Computed properties of NaBe2Zn2P3 (R-3m)

This crystal was modelled from NaBe4As3 (R-3m; itself a constructed crystal) by replacing As by P, then replacing 50% of the Be by Zn in an ordered pattern, then rearranging the Be and Zn atoms into a pattern of space group R-3m.

Method
HSE06: hybrid DFT (VASP), gave the structure
r2SCAN: meta-GGA DFT (VASP), relaxed for itself
PET-OMat-S+D3(BJ): machine-learned potential, relaxed for itself

Computing times, on virtual CPUs of a shared Intel Xeon server
Method | k-points | One run
HSE06 (VASP) | 3×3×1 | 3.5 min on 4 CPUs
r2SCAN (VASP) | 8×8×1 | 4.5 min on 4 CPUs
PBE0-1/3 (VASP) | 4×4×1 | 4.5 min on 12 CPUs
PET-OMat-S+D3(BJ) | n/a | under 1 s on 1 CPU
One run is the wall time to compute the 16-atom cell from scratch, at fixed geometry with those k-points, plus any analysis of its bands, orbitals and charges, which differs between methods. Semilocal runs correct the energies, forces and stresses of HSE06 (VASP) for a coarse k-mesh, and a single run's time leaves them out.

The formation energy's elemental references include orthorhombic P. Optical values are for the mean permittivity over polarisations, from direct transitions, broadened by 0.1 eV or more, and lack excitons, local fields and phonons. They have a k-mesh of their own (12×12×2), which can leave them a few per cent off. For HSE06 they come from its own bands, often on a coarser mesh. The onset of absorption is not the band gap. In tests on known crystals, it was typically 23% too low in PBEsol and 8% too low in r2SCAN, but 9% too high with the hybrid HSE06. The HSE06 k-mesh is coarse, which can put its gap about 0.1 eV off.

Structure
Trigonal, R-3m (No. 166, hexagonal axes), with a = 3.824 Å, c = 63.570 Å
Be 6c (0, 0, 0.1017), 6c (0, 0, 0.2980)
Zn 6c (0, 0, 0.4029), 6c (0, 0, 0.2068)
Na 3b (0, 0, 1/2), 3a (0, 0, 0)
P 6c (0, 0, 0.2469), 6c (0, 0, 0.1354), 6c (0, 0, 0.3656)

Stability
At 0 K, PBEsol in the program VASP finds no imaginary vibration at the zone centre. In HSE06 another ordering, of space group R3m, lies 11 meV/atom lower.

Properties
Property | HSE06 | r2SCAN | PET-OMat-S+D3(BJ)
Band gap (eV) | 0.78 | 0.38 | n/a
Formation energy (eV/atom) | −0.319 | −0.355 | −0.245
Volume per atom (Å³) | 16.77 | 16.57 | 15.98
Onset of strong absorption (10 per μm), in eV | 2.58 | 2.09 | n/a

In HSE06 the gap is indirect; the valence edge is mainly P p. PBE0-1/3 typically makes a semiconductor's gap 1.1 eV too wide. The hybrid PBE0-1/3 in the program VASP disagrees on the band gap, giving 1.94 eV. PBEsol in the program VASP disagrees on the band gap, giving 0.09 eV. mBJ in the program VASP has no result, as it failed a test of convergence.